Relaxed structures: Pnnm Pd2B(101) on Fm-3m MgO(100)

3 cells of Pd2B(101) on 10 of MgO(100), with [10-1] along [011]; the film is strained by +4.7% and −3.9% in the plane and +0.0% along its normal. The learned potential PET-MAD placed the film on the substrate, for up to three pairs of terminations. DFT then relaxed up to 6 Å on each side of the interface, with the rest of the substrate held and the rest of the film rigid, and the same atoms of each slab alone.

The interface (30 B, 90 Mg, 90 O and 60 Pd atoms), relaxed in r2SCAN+rVV10:
270
Lattice="5.9181 0 0 0 14.7953 0 0 0 44.8" pbc="T T F"
Mg 2.956 0 7.188
Mg 5.915 0 7.188
O 1.477 1.479 7.172
O 4.436 1.479 7.172
Mg 2.956 2.959 7.188
Mg 5.915 2.959 7.188
O 1.477 4.438 7.172
O 4.436 4.438 7.172
Mg 2.956 5.918 7.188
Mg 5.915 5.918 7.188
O 1.477 7.398 7.172
O 4.436 7.398 7.172
Mg 2.956 8.877 7.188
Mg 5.915 8.877 7.188
O 1.477 10.357 7.172
O 4.436 10.357 7.172
Mg 2.956 11.836 7.188
Mg 5.915 11.836 7.188
O 1.477 13.316 7.172
O 4.436 13.316 7.172
O 2.956 -0.001 9.295
O 5.915 -0.001 9.295
Mg 1.477 1.479 9.276
Mg 4.436 1.479 9.276
O 2.956 2.958 9.295
O 5.915 2.958 9.295
Mg 1.477 4.438 9.276
Mg 4.436 4.438 9.276
O 2.956 5.918 9.295
O 5.915 5.918 9.295
Mg 1.477 7.398 9.276
Mg 4.436 7.398 9.276
O 2.956 8.877 9.295
O 5.915 8.877 9.295
Mg 1.477 10.357 9.276
Mg 4.436 10.357 9.276
O 2.956 11.836 9.295
O 5.915 11.836 9.295
Mg 1.477 13.316 9.276
Mg 4.436 13.316 9.276
Mg 2.957 0 11.37
Mg 5.916 0 11.37
O 1.478 1.479 11.388
O 4.437 1.479 11.388
Mg 2.957 2.959 11.37
Mg 5.916 2.959 11.37
O 1.478 4.438 11.388
O 4.437 4.438 11.388
Mg 2.957 5.918 11.37
Mg 5.916 5.918 11.37
O 1.478 7.397 11.388
O 4.437 7.397 11.388
Mg 2.957 8.877 11.37
Mg 5.916 8.877 11.37
O 1.478 10.356 11.388
O 4.437 10.356 11.388
Mg 2.957 11.836 11.37
Mg 5.916 11.836 11.37
O 1.478 13.315 11.388
O 4.437 13.315 11.388
O 0 0 13.47
O 2.959 0 13.47
Mg 1.48 1.479 13.47
Mg 4.439 1.479 13.47
O 0 2.959 13.47
O 2.959 2.959 13.47
Mg 1.48 4.439 13.47
Mg 4.439 4.439 13.47
O 0 5.918 13.47
O 2.959 5.918 13.47
Mg 1.48 7.398 13.47
Mg 4.439 7.398 13.47
O 0 8.877 13.47
O 2.959 8.877 13.47
Mg 1.48 10.357 13.47
Mg 4.439 10.357 13.47
O 0 11.836 13.47
O 2.959 11.836 13.47
Mg 1.48 13.316 13.47
Mg 4.439 13.316 13.47
Mg 0 0 15.563
Mg 2.959 0 15.563
O 1.48 1.479 15.563
O 4.439 1.479 15.563
Mg 0 2.959 15.563
Mg 2.959 2.959 15.563
O 1.48 4.439 15.563
O 4.439 4.439 15.563
Mg 0 5.918 15.563
Mg 2.959 5.918 15.563
O 1.48 7.398 15.563
O 4.439 7.398 15.563
Mg 0 8.877 15.563
Mg 2.959 8.877 15.563
O 1.48 10.357 15.563
O 4.439 10.357 15.563
Mg 0 11.836 15.563
Mg 2.959 11.836 15.563
O 1.48 13.316 15.563
O 4.439 13.316 15.563
O 0 0 17.655
O 2.959 0 17.655
Mg 1.48 1.479 17.655
Mg 4.439 1.479 17.655
O 0 2.959 17.655
O 2.959 2.959 17.655
Mg 1.48 4.439 17.655
Mg 4.439 4.439 17.655
O 0 5.918 17.655
O 2.959 5.918 17.655
Mg 1.48 7.398 17.655
Mg 4.439 7.398 17.655
O 0 8.877 17.655
O 2.959 8.877 17.655
Mg 1.48 10.357 17.655
Mg 4.439 10.357 17.655
O 0 11.836 17.655
O 2.959 11.836 17.655
Mg 1.48 13.316 17.655
Mg 4.439 13.316 17.655
O 1.48 1.483 19.756
O 4.439 1.482 19.756
Mg 0 2.961 19.756
Mg 2.961 2.961 19.756
O 1.481 4.437 19.756
O 4.44 4.44 19.756
Mg 0.002 5.916 19.756
Mg 2.959 5.916 19.756
O 1.48 7.396 19.756
O 4.439 7.394 19.756
Mg 0 8.88 19.755
Mg 2.959 8.88 19.755
O 1.48 10.359 19.753
O 4.438 10.36 19.754
Mg 0 11.836 19.755
Mg 2.959 11.836 19.755
O 1.479 13.313 19.754
O 4.438 13.313 19.754
Mg 0 14.793 19.755
Mg 2.959 14.793 19.755
Mg 1.481 7.4 21.849
O 2.963 8.884 21.845
O 5.914 8.884 21.845
O 0.004 14.79 21.846
O 2.955 14.789 21.845
Mg 1.48 1.482 21.852
Mg 4.44 1.478 21.851
O 2.967 2.971 21.866
O 5.915 2.971 21.866
Mg 1.483 4.434 21.86
Mg 4.442 4.443 21.861
O 0.008 5.906 21.863
O 2.956 5.906 21.864
Mg 4.439 7.396 21.851
Mg 1.479 10.361 21.86
Mg 4.438 10.362 21.851
O 0 11.836 21.868
O 2.958 11.836 21.868
Mg 1.478 13.311 21.851
Mg 4.438 13.311 21.86
Mg 2.96 0.013 23.94
Mg 5.915 0.014 23.944
O 1.481 1.478 23.906
O 4.439 1.473 23.947
O 1.481 7.403 23.938
O 4.44 7.401 23.905
Mg 0.001 8.861 23.941
Mg 2.957 8.861 23.945
O 1.48 10.357 23.935
O 4.438 13.313 23.93
Mg 0.001 2.92 23.987
Mg 2.967 2.917 23.984
O 1.487 4.429 24.015
O 4.446 4.45 24.015
Mg 0.009 5.962 23.978
Mg 2.96 5.96 23.981
O 4.435 10.353 24.016
Mg 2.956 11.837 24.009
Mg 5.916 11.839 24.009
O 1.475 13.321 24.015
Pd 1.584 4.018 26.362
Pd 4.54 4.942 26.363
Pd 4.508 9.947 26.389
Pd 1.54 13.804 26.396
Pd 4.461 0.091 26.495
Pd 1.505 8.882 26.495
B 0.513 0.755 26.826
B 3.474 8.209 26.829
B 3.485 3.22 26.858
B 0.526 5.738 26.853
B 0.514 10.675 26.86
B 3.471 13.091 26.856
Pd 2.356 1.551 27.516
Pd 5.39 2.495 27.519
Pd 2.429 6.471 27.515
Pd 5.319 7.409 27.516
Pd 2.39 11.384 27.528
Pd 5.341 12.376 27.528
Pd 0.375 0.054 28.845
Pd 3.329 3.958 28.835
Pd 0.372 5.005 28.832
Pd 3.339 8.909 28.846
Pd 0.324 9.946 28.864
Pd 3.285 13.816 28.866
B 2.264 0.795 29.482
B 5.226 3.247 29.483
B 2.268 5.721 29.48
B 5.226 8.167 29.482
B 2.243 10.639 29.491
B 5.202 13.119 29.493
Pd 4.161 1.498 30.127
Pd 1.199 2.538 30.127
Pd 4.159 6.424 30.131
Pd 1.206 7.469 30.122
Pd 4.131 11.381 30.142
Pd 1.174 12.379 30.137
Pd 2.098 0.058 31.448
Pd 2.098 4.99 31.448
Pd 2.098 9.922 31.448
Pd 5.077 3.98 31.452
Pd 5.077 8.912 31.452
Pd 5.077 13.844 31.452
B 4.015 0.784 32.093
B 1.056 3.246 32.093
B 4.015 5.716 32.093
B 1.056 8.178 32.093
B 4.015 10.648 32.093
B 1.056 13.11 32.093
Pd 0.012 1.508 32.738
Pd 2.954 2.519 32.732
Pd 0.012 6.439 32.738
Pd 2.954 7.451 32.732
Pd 0.012 11.371 32.738
Pd 2.954 12.382 32.732
Pd 3.896 0.058 34.047
Pd 3.896 4.99 34.047
Pd 3.896 9.921 34.047
Pd 0.934 3.968 34.052
Pd 0.934 8.9 34.052
Pd 0.934 13.832 34.052
B 5.781 0.787 34.702
B 2.819 3.238 34.7
B 5.781 5.719 34.702
B 2.819 8.17 34.7
B 5.781 10.651 34.702
B 2.819 13.102 34.7
Pd 1.781 1.467 35.299
Pd 4.737 2.556 35.295
Pd 1.781 6.399 35.299
Pd 4.737 7.488 35.295
Pd 1.781 11.331 35.299
Pd 4.737 12.42 35.295
Pd 5.657 0.041 36.667
Pd 2.699 3.983 36.665
Pd 5.657 4.973 36.667
Pd 2.699 8.915 36.665
Pd 5.657 9.905 36.667
Pd 2.699 13.847 36.665
B 1.603 0.762 37.337
B 4.565 3.256 37.334
B 1.603 5.694 37.337
B 4.565 8.188 37.334
B 1.603 10.626 37.337
B 4.565 13.12 37.334
Pd 3.53 1.478 37.689
Pd 0.575 2.545 37.69
Pd 3.53 6.41 37.689
Pd 0.575 7.477 37.69
Pd 3.53 11.342 37.689
Pd 0.575 12.409 37.69

The strained slab of Pnnm Pd2B(101) alone (30 B and 60 Pd atoms), relaxed in r2SCAN+rVV10:
90
Lattice="5.9181 0 0 0 14.7953 0 0 0 25.6" pbc="T T F"
Pd 4.536 0.079 7.188
Pd 1.576 3.953 7.19
Pd 4.536 5.011 7.188
Pd 1.576 8.884 7.19
Pd 4.536 9.943 7.188
Pd 1.576 13.816 7.19
B 0.559 0.789 7.541
B 3.517 3.245 7.542
B 0.559 5.72 7.541
B 3.517 8.177 7.542
B 0.559 10.652 7.541
B 3.517 13.109 7.542
Pd 2.429 1.521 8.218
Pd 5.387 2.51 8.22
Pd 2.429 6.453 8.218
Pd 5.387 7.442 8.22
Pd 2.429 11.385 8.218
Pd 5.387 12.374 8.22
Pd 0.377 0.091 9.575
Pd 3.338 3.942 9.577
Pd 0.377 5.023 9.575
Pd 3.338 8.873 9.577
Pd 0.377 9.955 9.575
Pd 3.338 13.805 9.577
B 2.296 0.786 10.188
B 5.256 3.246 10.189
B 2.296 5.718 10.188
B 5.256 8.178 10.189
B 2.296 10.649 10.188
B 5.256 13.11 10.189
Pd 4.182 1.502 10.84
Pd 1.224 2.531 10.835
Pd 4.182 6.434 10.84
Pd 1.224 7.462 10.835
Pd 4.182 11.366 10.84
Pd 1.224 12.394 10.835
Pd 2.136 0.058 12.156
Pd 5.115 3.98 12.159
Pd 2.136 4.99 12.156
Pd 5.115 8.911 12.159
Pd 2.136 9.922 12.156
Pd 5.115 13.843 12.159
B 4.053 0.784 12.8
B 1.094 3.246 12.801
B 4.053 5.715 12.8
B 1.094 8.178 12.801
B 4.053 10.647 12.8
B 1.094 13.109 12.801
Pd 0.05 1.507 13.445
Pd 2.992 2.518 13.44
Pd 0.05 6.439 13.445
Pd 2.992 7.45 13.44
Pd 0.05 11.371 13.445
Pd 2.992 12.382 13.44
Pd 3.934 0.058 14.755
Pd 0.972 3.968 14.76
Pd 3.934 4.989 14.755
Pd 0.972 8.9 14.76
Pd 3.934 9.921 14.755
Pd 0.972 13.832 14.76
B 5.819 0.787 15.41
B 2.858 3.238 15.408
B 5.819 5.719 15.41
B 2.858 8.17 15.408
B 5.819 10.651 15.41
B 2.858 13.102 15.408
Pd 1.819 1.467 16.007
Pd 4.775 2.556 16.002
Pd 1.819 6.399 16.007
Pd 4.775 7.488 16.002
Pd 1.819 11.33 16.007
Pd 4.775 12.419 16.002
Pd 5.695 0.041 17.375
Pd 2.737 3.983 17.373
Pd 5.695 4.973 17.375
Pd 2.737 8.915 17.373
Pd 5.695 9.905 17.375
Pd 2.737 13.847 17.373
B 1.641 0.762 18.045
B 4.603 3.256 18.042
B 1.641 5.694 18.045
B 4.603 8.188 18.042
B 1.641 10.625 18.045
B 4.603 13.119 18.042
Pd 3.568 1.478 18.397
Pd 0.613 2.544 18.398
Pd 3.568 6.41 18.397
Pd 0.613 7.476 18.398
Pd 3.568 11.341 18.397
Pd 0.613 12.408 18.398
